Relaxed point defects in Mo5O2S8 (Cmcm)

Each is one defect in a periodic cell, named by the atoms that it adds and removes. Nearby atoms may have rearranged, and its site needn't be the most stable one. Unless it was free, the lattice is the bulk crystal's, which may come from another functional.

One S vacancy (Mo30O12S47, charge -2), loosely relaxed in r2SCAN+rVV10:
89
Lattice="7.7415 8.0358 0 7.7415 -8.0358 0 0 0 -12.3538" pbc="T T T"
S 9.26 1.74 -10.857
S 6.251 1.773 -10.908
S 4.702 4.426 -10.864
S 6.222 -3.638 -10.83
S 9.234 -3.631 -10.846
S 10.797 -0.95 -10.816
S 1.515 -0.937 -10.796
S 4.706 -0.916 -10.823
S 13.985 -0.935 -10.797
S 3.047 1.713 -10.849
S 12.432 1.713 -10.792
S 10.784 4.417 -10.8
O 7.757 -1.011 -10.508
O 7.749 4.422 -10.464
O 7.738 -6.312 -10.421
Mo 7.728 0.708 -9.396
Mo 7.737 -4.623 -9.256
Mo 10.84 -4.514 -9.287
Mo 6.326 -1.799 -9.288
Mo 9.184 -1.808 -9.284
Mo 4.696 0.972 -9.299
Mo 6.226 3.537 -9.32
Mo 9.151 3.547 -9.265
Mo 7.74 6.078 -9.25
Mo 4.64 -4.513 -9.238
Mo 3.116 -1.808 -9.239
Mo 12.389 -1.848 -9.242
Mo 1.457 0.889 -9.24
Mo 10.807 0.854 -9.24
Mo 14.042 0.881 -9.224
O 7.75 -6.293 -8.052
O 7.743 -0.93 -8.13
O 7.673 4.366 -8.107
S 6.238 -3.602 -7.692
S 9.251 -3.623 -7.709
S 10.769 -0.964 -7.691
S 13.981 -0.959 -7.674
S 1.514 -0.936 -7.679
S 4.788 -0.835 -7.721
S 9.063 1.717 -7.707
S 12.415 1.724 -7.664
S 3.11 1.754 -7.689
S 4.708 4.312 -7.689
S 10.765 4.403 -7.686
S 4.701 -4.396 -4.665
S 10.788 -4.397 -4.666
S 3.048 -1.716 -4.668
S 6.24 -1.737 -4.657
S 9.244 -1.738 -4.657
S 12.44 -1.721 -4.664
S 1.507 0.943 -4.665
S 13.979 0.94 -4.662
S 4.71 0.964 -4.664
S 10.777 0.961 -4.666
S 6.241 3.614 -4.659
S 9.247 3.616 -4.661
O 7.745 -4.409 -4.276
O 7.743 0.947 -4.268
O 7.744 6.302 -4.279
Mo 7.742 -6.091 -3.094
Mo 6.302 -3.561 -3.091
Mo 9.188 -3.562 -3.091
Mo 1.445 -0.881 -3.098
Mo 14.044 -0.883 -3.096
Mo 4.645 -0.84 -3.093
Mo 10.838 -0.84 -3.093
Mo 7.743 -0.736 -3.086
Mo 3.1 1.839 -3.095
Mo 6.304 1.798 -3.083
Mo 9.184 1.796 -3.087
Mo 12.383 1.836 -3.095
Mo 4.645 4.514 -3.093
Mo 10.84 4.518 -3.094
Mo 7.746 4.621 -3.093
O 7.745 -4.412 -1.909
O 7.744 0.944 -1.902
O 7.747 6.305 -1.913
S 4.698 -4.399 -1.522
S 10.787 -4.401 -1.521
S 3.043 -1.717 -1.522
S 6.236 -1.741 -1.522
S 9.249 -1.74 -1.521
S 12.443 -1.718 -1.523
S 1.505 0.939 -1.527
S 13.979 0.94 -1.527
S 4.699 0.96 -1.52
S 10.787 0.959 -1.52
S 6.241 3.623 -1.521
S 9.249 3.621 -1.522

One interstitial O atom (Mo30O13S48, charge -2), loosely relaxed in r2SCAN+rVV10:
91
Lattice="7.7415 8.0358 0 7.7415 -8.0358 0 0 0 -12.3538" pbc="T T T"
O 8.094 -2.954 -12.172
S 9.001 -3.513 -11.04
S 6.142 -3.644 -10.765
S 4.658 -0.967 -10.796
S 10.764 -0.996 -10.804
S 13.952 -0.957 -10.795
S 1.479 -0.938 -10.791
S 6.2 1.726 -10.777
S 9.207 1.713 -10.792
S 12.412 1.704 -10.795
S 3 1.765 -10.767
S 4.625 4.362 -10.768
S 10.743 4.383 -10.792
O 7.735 -6.309 -10.42
O 7.689 -0.951 -10.394
O 7.707 4.401 -10.409
Mo 7.732 -4.598 -9.263
Mo 9.134 -1.853 -9.252
Mo 4.583 -4.541 -9.207
Mo 12.365 -1.866 -9.226
Mo 3.059 -1.85 -9.226
Mo 6.256 -1.809 -9.218
Mo 7.705 0.713 -9.217
Mo 4.61 0.823 -9.214
Mo 10.805 0.815 -9.236
Mo 1.422 0.88 -9.217
Mo 14.029 0.878 -9.238
Mo 6.269 3.546 -9.211
Mo 9.144 3.544 -9.225
Mo 7.715 6.08 -9.231
Mo 10.804 -4.529 -9.115
O 7.725 -6.304 -8.053
O 7.698 -0.975 -8.036
O 7.715 4.402 -8.037
S 6.208 -3.641 -7.67
S 1.47 -0.953 -7.662
S 4.66 -0.979 -7.651
S 10.754 -0.988 -7.677
S 13.958 -0.945 -7.674
S 6.209 1.721 -7.656
S 9.218 1.712 -7.665
S 12.413 1.685 -7.665
S 9.187 -3.623 -7.645
S 3.022 1.689 -7.622
S 4.698 4.394 -7.623
S 10.734 4.389 -7.65
S 4.723 -4.423 -4.691
S 10.814 -4.434 -4.692
S 3.072 -1.752 -4.68
S 6.268 -1.766 -4.687
S 9.269 -1.766 -4.709
S 12.485 -1.761 -4.707
S 1.538 0.905 -4.686
S 4.728 0.928 -4.676
S 10.812 0.947 -4.711
S 14.009 0.909 -4.699
S 6.27 3.582 -4.679
S 9.27 3.593 -4.681
O 7.769 -4.443 -4.326
O 7.766 0.915 -4.305
O 7.778 6.266 -4.305
Mo 10.876 -0.86 -3.165
Mo 7.77 -6.125 -3.136
Mo 6.333 -3.593 -3.129
Mo 9.212 -3.587 -3.137
Mo 1.471 -0.914 -3.116
Mo 4.678 -0.874 -3.115
Mo 14.073 -0.914 -3.131
Mo 7.778 -0.771 -3.12
Mo 3.123 1.808 -3.113
Mo 6.33 1.763 -3.111
Mo 9.211 1.765 -3.126
Mo 12.416 1.809 -3.13
Mo 4.673 4.484 -3.121
Mo 10.865 4.484 -3.113
Mo 7.77 4.588 -3.113
O 7.772 -4.461 -1.971
O 7.778 0.909 -1.937
O 7.767 6.271 -1.937
S 4.733 -4.432 -1.551
S 10.802 -4.418 -1.55
S 6.275 -1.776 -1.551
S 9.317 -1.749 -1.592
S 12.463 -1.742 -1.567
S 1.526 0.913 -1.552
S 10.815 0.921 -1.566
S 14.007 0.909 -1.564
S 3.071 -1.752 -1.542
S 4.727 0.926 -1.54
S 6.262 3.589 -1.544
S 9.273 3.579 -1.549

One interstitial S atom (Mo30O12S49, charge -2), loosely relaxed in r2SCAN+rVV10:
91
Lattice="7.7415 8.0358 0 7.7415 -8.0358 0 0 0 -12.3538" pbc="T T T"
S 10.777 -0.953 -10.756
S 3.021 1.712 -10.751
S 6.238 1.73 -10.771
S 9.262 1.733 -10.761
S 4.686 4.4 -10.774
S 10.799 4.391 -10.758
S 6.259 -3.655 -10.741
S 9.215 -3.629 -10.732
S 4.715 -0.982 -10.748
S 1.506 -0.929 -10.744
S 13.983 -0.912 -10.745
S 12.478 1.719 -10.739
O 7.744 4.418 -10.385
O 7.754 -6.313 -10.27
O 7.73 -0.952 -10.348
Mo 4.655 -4.522 -9.171
Mo 10.831 -4.516 -9.19
Mo 3.099 -1.84 -9.187
Mo 9.177 -1.794 -9.171
Mo 12.385 -1.836 -9.197
Mo 7.744 0.736 -9.191
Mo 4.644 0.843 -9.194
Mo 10.834 0.839 -9.158
Mo 6.3 3.56 -9.21
Mo 9.183 3.558 -9.2
Mo 7.74 6.092 -9.192
Mo 7.74 -4.617 -9.115
Mo 6.293 -1.792 -9.113
Mo 1.449 0.871 -9.138
Mo 14.041 0.878 -9.128
O 7.765 -0.926 -7.976
O 7.736 4.404 -8.017
O 7.749 -6.317 -7.926
S 6.226 -3.616 -7.57
S 9.263 -3.604 -7.596
S 1.5 -0.968 -7.609
S 10.79 -0.967 -7.617
S 13.976 -0.973 -7.608
S 4.679 -0.94 -7.604
S 3.062 1.728 -7.61
S 6.241 1.745 -7.639
S 9.233 1.747 -7.623
S 12.424 1.722 -7.591
S 4.704 4.395 -7.641
S 10.77 4.399 -7.62
S 4.683 -4.403 -4.768
S 6.235 -1.708 -4.751
S 9.242 -1.713 -4.75
S 12.421 -1.741 -4.755
S 1.522 0.923 -4.763
S 13.969 0.935 -4.789
S 10.803 -4.408 -4.748
S 3.05 -1.714 -4.743
S 4.704 0.96 -4.718
S 10.77 0.955 -4.739
S 6.242 3.61 -4.72
S 9.234 3.608 -4.736
O 7.749 -4.4 -4.433
O 7.768 6.279 -4.383
O 7.737 0.951 -4.341
Mo 7.74 -6.1 -3.243
Mo 6.301 -3.559 -3.231
Mo 9.19 -3.552 -3.22
Mo 1.437 -0.887 -3.188
Mo 14.036 -0.89 -3.247
Mo 4.644 -0.845 -3.162
Mo 10.842 -0.842 -3.172
Mo 7.74 -0.736 -3.167
Mo 3.091 1.836 -3.168
Mo 9.184 1.797 -3.158
Mo 12.397 1.841 -3.189
Mo 4.644 4.511 -3.165
Mo 10.835 4.516 -3.201
Mo 7.745 4.618 -3.168
Mo 6.301 1.795 -3.148
O 7.752 -4.403 -2.088
O 7.744 0.938 -1.974
O 7.732 6.306 -2.012
S 4.737 -4.401 -1.621
S 10.763 -4.392 -1.607
S 6.242 -1.769 -1.613
S 9.248 -1.751 -1.615
S 3.037 -1.728 -1.603
S 12.459 -1.698 -1.612
S 1.475 0.947 -1.627
S 4.687 0.954 -1.585
S 10.8 0.962 -1.601
S 14.001 0.977 -1.615
S 6.238 3.625 -1.588
S 9.263 3.622 -1.598
S 6.644 -5.365 -0.004

One interstitial S atom (Mo30O12S49, charge -1, atomic moments summing to 0.8 μB), loosely relaxed in r2SCAN+rVV10:
91
Lattice="7.7415 8.0358 0 7.7415 -8.0358 0 0 0 -12.3538" pbc="T T T"
S 1.503 -0.959 -10.752
S 4.708 -1.004 -10.776
S 3.025 1.687 -10.756
S 6.242 1.707 -10.78
S 9.26 1.701 -10.757
S 4.691 4.376 -10.771
S 10.794 4.355 -10.765
S 6.26 -3.728 -10.75
S 9.228 -3.658 -10.731
S 10.777 -0.983 -10.747
S 13.981 -0.943 -10.741
S 12.441 1.659 -10.713
O 7.741 -0.983 -10.367
O 7.744 4.39 -10.385
O 7.759 -6.355 -10.275
Mo 4.643 -4.567 -9.175
Mo 10.839 -4.545 -9.189
Mo 3.101 -1.871 -9.203
Mo 12.387 -1.865 -9.189
Mo 6.299 -1.826 -9.171
Mo 9.178 -1.829 -9.174
Mo 7.74 0.705 -9.198
Mo 4.649 0.812 -9.21
Mo 6.302 3.532 -9.211
Mo 9.181 3.53 -9.201
Mo 7.742 6.063 -9.193
Mo 7.754 -4.664 -9.123
Mo 1.455 0.838 -9.144
Mo 10.824 0.803 -9.146
Mo 14.042 0.842 -9.124
O 7.742 -0.968 -7.998
O 7.738 4.377 -8.018
O 7.758 -6.351 -7.929
S 6.228 -3.642 -7.604
S 9.262 -3.642 -7.597
S 1.511 -0.998 -7.615
S 4.696 -0.981 -7.635
S 10.785 -1.004 -7.607
S 13.983 -1.001 -7.602
S 3.072 1.693 -7.617
S 6.237 1.712 -7.646
S 9.22 1.719 -7.618
S 12.423 1.689 -7.583
S 4.709 4.365 -7.636
S 10.772 4.374 -7.629
S 4.682 -4.369 -4.776
S 3.044 -1.678 -4.751
S 6.242 -1.679 -4.756
S 1.522 0.96 -4.763
S 13.97 0.961 -4.755
S 10.814 -4.373 -4.742
S 9.252 -1.683 -4.743
S 12.437 -1.701 -4.724
S 4.71 0.99 -4.723
S 10.772 0.98 -4.73
S 6.238 3.643 -4.713
S 9.222 3.636 -4.74
O 7.758 -4.365 -4.43
O 7.744 6.322 -4.361
O 7.739 0.979 -4.34
Mo 7.755 -6.053 -3.238
Mo 6.302 -3.523 -3.235
Mo 9.197 -3.519 -3.214
Mo 1.437 -0.852 -3.185
Mo 14.041 -0.856 -3.19
Mo 4.646 -0.815 -3.169
Mo 10.843 -0.81 -3.156
Mo 7.743 -0.707 -3.166
Mo 9.182 1.825 -3.157
Mo 3.098 1.864 -3.17
Mo 12.385 1.887 -3.185
Mo 7.741 4.649 -3.161
Mo 10.825 4.552 -3.211
Mo 6.303 1.824 -3.147
Mo 4.65 4.543 -3.149
O 7.76 -4.363 -2.084
O 7.744 0.966 -1.973
O 7.742 6.338 -1.993
S 10.767 -4.369 -1.603
S 4.701 -4.341 -1.646
S 3.036 -1.697 -1.611
S 6.24 -1.738 -1.618
S 9.245 -1.722 -1.606
S 12.45 -1.677 -1.583
S 1.487 0.978 -1.629
S 4.691 0.979 -1.587
S 10.796 0.999 -1.594
S 14.003 1.054 -1.606
S 6.242 3.648 -1.579
S 9.261 3.654 -1.601
S 6.598 -5.376 -0.009

One interstitial Mo atom (Mo31O12S48, charge +4), loosely relaxed in r2SCAN+rVV10:
91
Lattice="7.7415 8.0358 0 7.7415 -8.0358 0 0 0 -12.3538" pbc="T T T"
S 6.253 -3.488 -10.904
S 9.283 -3.502 -10.864
S 1.532 -0.871 -10.899
S 10.797 -0.867 -10.876
S 13.984 -0.885 -10.888
S 4.722 -0.845 -10.877
S 3.086 1.819 -10.895
S 6.258 1.839 -10.865
S 9.248 1.837 -10.87
S 12.48 1.867 -10.939
S 4.714 4.481 -10.864
S 10.797 4.493 -10.879
O 7.666 -6.108 -10.709
O 7.762 -0.831 -10.488
O 7.761 4.497 -10.489
Mo 1.473 0.967 -9.385
Mo 14.032 0.961 -9.365
Mo 7.762 -4.48 -9.322
Mo 4.667 -4.405 -9.313
Mo 10.849 -4.428 -9.303
Mo 3.125 -1.739 -9.321
Mo 6.33 -1.676 -9.311
Mo 9.199 -1.688 -9.307
Mo 12.4 -1.745 -9.309
Mo 7.759 0.841 -9.301
Mo 4.664 0.942 -9.308
Mo 10.855 0.94 -9.333
Mo 6.32 3.656 -9.297
Mo 9.204 3.656 -9.305
Mo 7.762 6.181 -9.322
O 7.756 -6.21 -8.274
O 7.757 -0.839 -8.123
O 7.767 4.515 -8.129
S 1.524 -0.821 -7.779
S 14 -0.833 -7.763
S 3.026 1.796 -7.758
S 12.47 1.811 -7.767
S 6.259 -3.51 -7.747
S 9.259 -3.52 -7.737
S 4.72 -0.858 -7.736
S 10.802 -0.848 -7.744
S 6.251 1.836 -7.73
S 9.281 1.831 -7.743
S 4.71 4.49 -7.732
S 10.808 4.499 -7.741
S 4.696 -4.49 -4.6
S 10.734 -4.487 -4.6
S 9.23 -1.858 -4.593
S 3.021 -1.825 -4.605
S 6.218 -1.848 -4.605
S 12.429 -1.824 -4.623
S 1.465 0.85 -4.582
S 13.97 0.835 -4.599
S 4.669 0.867 -4.621
S 10.77 0.856 -4.626
S 6.223 3.52 -4.633
S 9.248 3.532 -4.619
O 7.729 0.843 -4.236
O 7.739 6.202 -4.226
O 7.722 -4.517 -4.088
Mo 6.285 1.701 -3.064
Mo 9.166 1.696 -3.061
Mo 4.63 4.408 -3.057
Mo 7.73 4.514 -3.057
Mo 7.706 -6.226 -2.987
Mo 6.258 -3.634 -3.005
Mo 9.184 -3.641 -2.983
Mo 1.426 -0.988 -3.029
Mo 14.041 -1.012 -3.043
Mo 4.623 -0.935 -3.046
Mo 10.826 -0.939 -3.045
Mo 7.726 -0.827 -3.048
Mo 3.071 1.747 -3.038
Mo 12.361 1.726 -3.049
Mo 10.826 4.415 -3.027
O 7.725 0.856 -1.877
O 7.73 6.18 -1.861
O 7.684 -4.545 -1.651
S 10.798 -4.491 -1.462
S 3.03 -1.817 -1.475
S 6.214 -1.793 -1.475
S 9.235 -1.802 -1.466
S 12.417 -1.848 -1.487
S 1.513 0.827 -1.457
S 13.891 0.763 -1.456
S 4.69 0.875 -1.49
S 10.744 0.861 -1.484
S 6.227 3.515 -1.497
S 9.218 3.515 -1.491
S 4.717 -4.539 -1.416
Mo 6.791 -5.448 -0.108

One interstitial Mo atom (Mo31O12S48, charge +2), loosely relaxed in r2SCAN+rVV10:
91
Lattice="7.7415 8.0358 0 7.7415 -8.0358 0 0 0 -12.3538" pbc="T T T"
Mo 7.745 -7.631 -12.057
S 6.235 -3.692 -10.867
S 9.251 -3.692 -10.867
S 1.47 -1.152 -10.913
S 14.016 -1.152 -10.914
S 4.708 -1.054 -10.864
S 10.779 -1.054 -10.864
S 3.064 1.621 -10.877
S 6.248 1.637 -10.855
S 9.238 1.637 -10.855
S 12.422 1.621 -10.877
S 4.686 4.283 -10.846
S 10.801 4.283 -10.846
O 7.743 -6.346 -10.575
O 7.743 -1.034 -10.472
O 7.743 4.274 -10.454
Mo 7.743 -4.664 -9.309
Mo 4.663 -4.623 -9.294
Mo 10.824 -4.622 -9.294
Mo 3.113 -1.937 -9.29
Mo 6.303 -1.888 -9.295
Mo 9.184 -1.888 -9.295
Mo 12.373 -1.937 -9.29
Mo 7.743 0.638 -9.281
Mo 4.65 0.738 -9.292
Mo 10.837 0.738 -9.292
Mo 1.441 0.764 -9.331
Mo 14.045 0.764 -9.331
Mo 6.295 3.443 -9.278
Mo 9.191 3.442 -9.278
Mo 7.743 5.944 -9.26
O 7.743 -6.39 -8.186
O 7.743 -1.048 -8.108
O 7.743 4.278 -8.09
S 6.244 -3.708 -7.721
S 9.242 -3.708 -7.721
S 4.696 -1.058 -7.722
S 10.79 -1.058 -7.722
S 1.504 -1.035 -7.732
S 13.982 -1.035 -7.731
S 3.021 1.602 -7.742
S 6.233 1.629 -7.709
S 9.254 1.629 -7.709
S 12.465 1.602 -7.742
S 4.682 4.297 -7.719
S 10.805 4.297 -7.719
S 1.535 1.019 -4.659
S 13.951 1.019 -4.659
S 4.687 -4.309 -4.63
S 10.799 -4.309 -4.63
S 3.045 -1.637 -4.632
S 6.236 -1.631 -4.641
S 9.25 -1.631 -4.64
S 12.441 -1.637 -4.632
S 4.702 1.061 -4.622
S 10.784 1.061 -4.622
S 6.251 3.711 -4.609
S 9.236 3.711 -4.609
O 7.743 -4.265 -4.296
O 7.743 1.048 -4.232
O 7.743 6.375 -4.222
Mo 7.743 -5.969 -3.172
Mo 6.301 -3.455 -3.082
Mo 9.185 -3.455 -3.082
Mo 1.441 -0.795 -3.076
Mo 14.046 -0.795 -3.075
Mo 4.646 -0.745 -3.064
Mo 10.84 -0.745 -3.063
Mo 7.743 -0.641 -3.065
Mo 3.106 1.934 -3.054
Mo 12.381 1.934 -3.054
Mo 4.652 4.607 -3.052
Mo 10.834 4.607 -3.052
Mo 6.306 1.888 -3.044
Mo 9.181 1.888 -3.044
Mo 7.743 4.709 -3.027
O 7.744 -4.32 -1.926
O 7.743 1.03 -1.868
O 7.743 6.434 -1.829
S 4.707 -4.295 -1.499
S 10.78 -4.296 -1.498
S 3.042 -1.618 -1.499
S 6.244 -1.649 -1.502
S 9.242 -1.649 -1.502
S 12.445 -1.618 -1.498
S 4.701 1.047 -1.487
S 10.786 1.047 -1.487
S 1.412 1.066 -1.532
S 14.075 1.066 -1.532
S 6.237 3.706 -1.472
S 9.25 3.706 -1.472

One interstitial Mo atom (Mo31O12S48, charge +3, atomic moments summing to 2.8 μB), loosely relaxed in r2SCAN+rVV10:
91
Lattice="7.7415 8.0358 0 7.7415 -8.0358 0 0 0 -12.3538" pbc="T T T"
S 1.523 -0.865 -10.875
S 10.784 -0.868 -10.85
S 13.982 -0.868 -10.86
S 4.71 -0.839 -10.854
S 3.074 1.825 -10.875
S 12.45 1.831 -10.888
S 10.789 4.492 -10.852
S 6.227 -3.477 -10.838
S 9.267 -3.504 -10.846
S 6.251 1.843 -10.848
S 9.247 1.835 -10.845
S 4.709 4.491 -10.85
O 7.699 -6.136 -10.626
O 7.752 -0.826 -10.462
O 7.755 4.502 -10.469
Mo 7.755 -4.487 -9.283
Mo 4.646 -4.413 -9.275
Mo 10.844 -4.421 -9.287
Mo 3.113 -1.739 -9.294
Mo 6.318 -1.661 -9.281
Mo 9.188 -1.693 -9.28
Mo 12.391 -1.741 -9.284
Mo 7.752 0.846 -9.279
Mo 4.653 0.948 -9.288
Mo 10.844 0.934 -9.29
Mo 1.464 0.976 -9.35
Mo 14.038 0.967 -9.313
Mo 6.312 3.659 -9.28
Mo 9.193 3.657 -9.282
Mo 7.756 6.185 -9.297
O 7.758 -6.204 -8.203
O 7.748 -0.835 -8.095
O 7.756 4.515 -8.107
S 6.245 -3.503 -7.714
S 9.255 -3.52 -7.71
S 10.79 -0.857 -7.711
S 1.516 -0.822 -7.75
S 4.706 -0.849 -7.71
S 13.995 -0.839 -7.731
S 3.026 1.806 -7.734
S 6.242 1.842 -7.711
S 9.263 1.832 -7.713
S 12.46 1.807 -7.722
S 4.705 4.491 -7.712
S 10.793 4.501 -7.71
S 4.702 -4.488 -4.636
S 10.754 -4.488 -4.626
S 9.242 -1.857 -4.61
S 3.034 -1.825 -4.646
S 6.237 -1.842 -4.627
S 12.432 -1.832 -4.648
S 1.499 0.838 -4.65
S 13.97 0.822 -4.645
S 4.69 0.863 -4.646
S 10.777 0.855 -4.647
S 6.228 3.513 -4.647
S 9.248 3.523 -4.645
O 7.741 0.84 -4.252
O 7.733 6.188 -4.264
O 7.744 -4.512 -4.159
Mo 7.74 -6.229 -3.079
Mo 1.432 -0.989 -3.079
Mo 14.044 -1.02 -3.078
Mo 4.634 -0.939 -3.074
Mo 10.839 -0.942 -3.065
Mo 7.74 -0.831 -3.062
Mo 3.087 1.74 -3.073
Mo 6.297 1.695 -3.078
Mo 9.177 1.697 -3.076
Mo 12.373 1.732 -3.083
Mo 4.638 4.406 -3.071
Mo 10.829 4.42 -3.067
Mo 7.737 4.508 -3.079
Mo 9.191 -3.656 -3.011
Mo 6.282 -3.649 -3.046
O 7.739 0.852 -1.889
O 7.737 6.181 -1.896
O 7.687 -4.58 -1.737
S 4.696 -4.513 -1.469
S 10.8 -4.506 -1.485
S 3.028 -1.813 -1.508
S 6.225 -1.813 -1.5
S 9.249 -1.816 -1.484
S 12.436 -1.842 -1.505
S 1.509 0.824 -1.513
S 13.954 0.795 -1.523
S 4.693 0.865 -1.509
S 10.774 0.863 -1.506
S 6.236 3.511 -1.511
S 9.232 3.52 -1.511
Mo 6.669 -5.361 -0.003

One interstitial Mo atom (Mo31O12S48, charge +1, atomic moments summing to 2.7 μB), loosely relaxed in r2SCAN+rVV10:
91
Lattice="7.7415 8.0358 0 7.7415 -8.0358 0 0 0 -12.3538" pbc="T T T"
Mo 7.743 -7.487 -12.023
S 1.49 -1.026 -10.909
S 13.996 -1.026 -10.909
S 6.247 -3.571 -10.805
S 9.239 -3.571 -10.805
S 4.711 -0.941 -10.825
S 10.775 -0.941 -10.825
S 3.056 1.744 -10.84
S 12.431 1.744 -10.84
S 6.242 1.75 -10.818
S 9.244 1.75 -10.818
S 4.685 4.402 -10.817
S 10.801 4.402 -10.817
O 7.743 -6.145 -10.501
O 7.743 -0.918 -10.42
O 7.743 4.387 -10.434
Mo 4.662 -4.496 -9.251
Mo 10.825 -4.496 -9.251
Mo 3.112 -1.82 -9.252
Mo 12.374 -1.82 -9.252
Mo 1.431 0.894 -9.293
Mo 4.644 0.855 -9.256
Mo 10.843 0.855 -9.256
Mo 14.056 0.894 -9.293
Mo 7.743 6.066 -9.27
Mo 7.743 -4.535 -9.214
Mo 6.3 -1.765 -9.24
Mo 9.186 -1.765 -9.24
Mo 7.743 0.758 -9.242
Mo 6.296 3.564 -9.25
Mo 9.19 3.564 -9.25
O 7.743 -6.274 -8.113
O 7.743 -0.92 -8.054
O 7.743 4.41 -8.067
S 6.227 -3.578 -7.66
S 9.26 -3.577 -7.66
S 1.494 -0.923 -7.72
S 4.688 -0.933 -7.68
S 10.798 -0.933 -7.68
S 13.992 -0.923 -7.72
S 3.015 1.725 -7.704
S 12.472 1.725 -7.704
S 6.229 1.751 -7.679
S 9.258 1.751 -7.679
S 4.69 4.416 -7.686
S 10.796 4.416 -7.686
S 4.699 -4.43 -4.666
S 10.788 -4.43 -4.666
S 3.055 -1.758 -4.682
S 6.239 -1.759 -4.668
S 9.247 -1.759 -4.668
S 12.432 -1.758 -4.682
S 1.522 0.914 -4.674
S 4.697 0.937 -4.661
S 10.79 0.937 -4.661
S 13.965 0.914 -4.674
S 6.238 3.583 -4.667
S 9.249 3.583 -4.667
O 7.743 -4.421 -4.307
O 7.743 0.92 -4.28
O 7.743 6.248 -4.307
Mo 7.743 -6.104 -3.142
Mo 6.302 -3.584 -3.106
Mo 9.185 -3.584 -3.106
Mo 1.438 -0.934 -3.138
Mo 4.646 -0.867 -3.101
Mo 10.841 -0.867 -3.101
Mo 14.048 -0.934 -3.138
Mo 7.743 -0.761 -3.099
Mo 3.108 1.821 -3.089
Mo 6.305 1.767 -3.095
Mo 9.182 1.767 -3.095
Mo 12.379 1.821 -3.089
Mo 4.647 4.485 -3.099
Mo 10.839 4.484 -3.099
Mo 7.743 4.578 -3.101
O 7.743 -4.443 -1.935
O 7.743 0.914 -1.914
O 7.743 6.265 -1.928
S 1.472 0.892 -1.556
S 14.015 0.892 -1.556
S 4.703 -4.414 -1.525
S 10.784 -4.414 -1.525
S 6.241 -1.766 -1.535
S 9.246 -1.766 -1.535
S 3.036 -1.745 -1.545
S 12.45 -1.745 -1.545
S 4.709 0.93 -1.524
S 10.777 0.93 -1.524
S 6.241 3.589 -1.529
S 9.246 3.589 -1.529

O in place of one Mo atom (Mo29O13S48, charge -2), loosely relaxed in r2SCAN+rVV10:
90
Lattice="7.7415 8.0358 0 7.7415 -8.0358 0 0 0 -12.3538" pbc="T T T"
S 6.169 -3.462 -10.867
S 12.393 1.772 -10.891
S 9.266 -3.598 -10.844
S 4.645 -0.878 -10.792
S 10.799 -0.939 -10.849
S 14.02 -0.945 -10.847
S 3.083 1.792 -10.829
S 6.249 1.783 -10.821
S 9.246 1.781 -10.844
S 4.743 4.458 -10.828
S 10.737 4.5 -10.813
O 7.46 -5.962 -10.62
S 1.515 -0.756 -10.612
O 7.749 -0.886 -10.457
O 7.78 4.451 -10.411
O 0.662 0.109 -9.513
Mo 14.091 1.028 -9.387
Mo 4.62 -4.458 -9.311
Mo 7.64 -4.536 -9.335
Mo 10.895 -4.513 -9.276
Mo 9.19 -1.765 -9.284
Mo 12.418 -1.776 -9.272
Mo 6.285 -1.699 -9.265
Mo 7.762 0.783 -9.266
Mo 10.834 0.87 -9.296
Mo 6.321 3.599 -9.254
Mo 4.644 0.908 -9.238
Mo 9.195 3.571 -9.241
Mo 7.822 6.083 -9.154
Mo 3.116 -1.804 -9.148
O 7.521 -6.047 -8.161
O 7.763 -0.901 -8.089
O 7.747 4.379 -8.037
S 3.026 1.758 -7.761
S 12.465 1.754 -7.782
S 9.237 -3.622 -7.749
S 6.198 -3.523 -7.732
S 4.716 -0.875 -7.652
S 10.796 -0.929 -7.717
S 14.011 -0.815 -7.72
S 9.272 1.744 -7.693
S 6.266 1.785 -7.689
S 10.825 4.38 -7.676
S 4.725 4.466 -7.703
S 1.514 -1.248 -7.403
S 4.71 -4.431 -4.658
S 10.789 -4.434 -4.668
S 3.057 -1.751 -4.658
S 6.244 -1.772 -4.656
S 9.251 -1.774 -4.663
S 12.448 -1.752 -4.667
S 1.511 0.909 -4.663
S 4.704 0.927 -4.662
S 10.793 0.928 -4.664
S 13.987 0.91 -4.66
S 6.243 3.585 -4.664
S 9.252 3.589 -4.664
O 7.747 -4.446 -4.274
O 7.748 0.911 -4.277
O 7.747 6.27 -4.277
Mo 7.75 -6.128 -3.091
Mo 6.309 -3.593 -3.088
Mo 9.191 -3.595 -3.094
Mo 1.448 -0.914 -3.098
Mo 4.654 -0.872 -3.084
Mo 10.844 -0.875 -3.096
Mo 14.049 -0.914 -3.095
Mo 7.749 -0.769 -3.093
Mo 3.102 1.806 -3.091
Mo 6.306 1.764 -3.094
Mo 9.189 1.765 -3.095
Mo 12.395 1.804 -3.09
Mo 4.651 4.483 -3.097
Mo 10.844 4.484 -3.092
Mo 7.747 4.588 -3.098
O 7.751 -4.447 -1.909
O 7.749 0.913 -1.911
O 7.748 6.268 -1.913
S 4.704 -4.43 -1.521
S 10.792 -4.431 -1.522
S 6.248 -1.767 -1.522
S 9.253 -1.773 -1.527
S 12.447 -1.753 -1.526
S 3.043 -1.749 -1.519
S 1.511 0.906 -1.524
S 4.705 0.931 -1.518
S 10.788 0.925 -1.525
S 13.988 0.905 -1.524
S 6.244 3.588 -1.528
S 9.249 3.587 -1.528
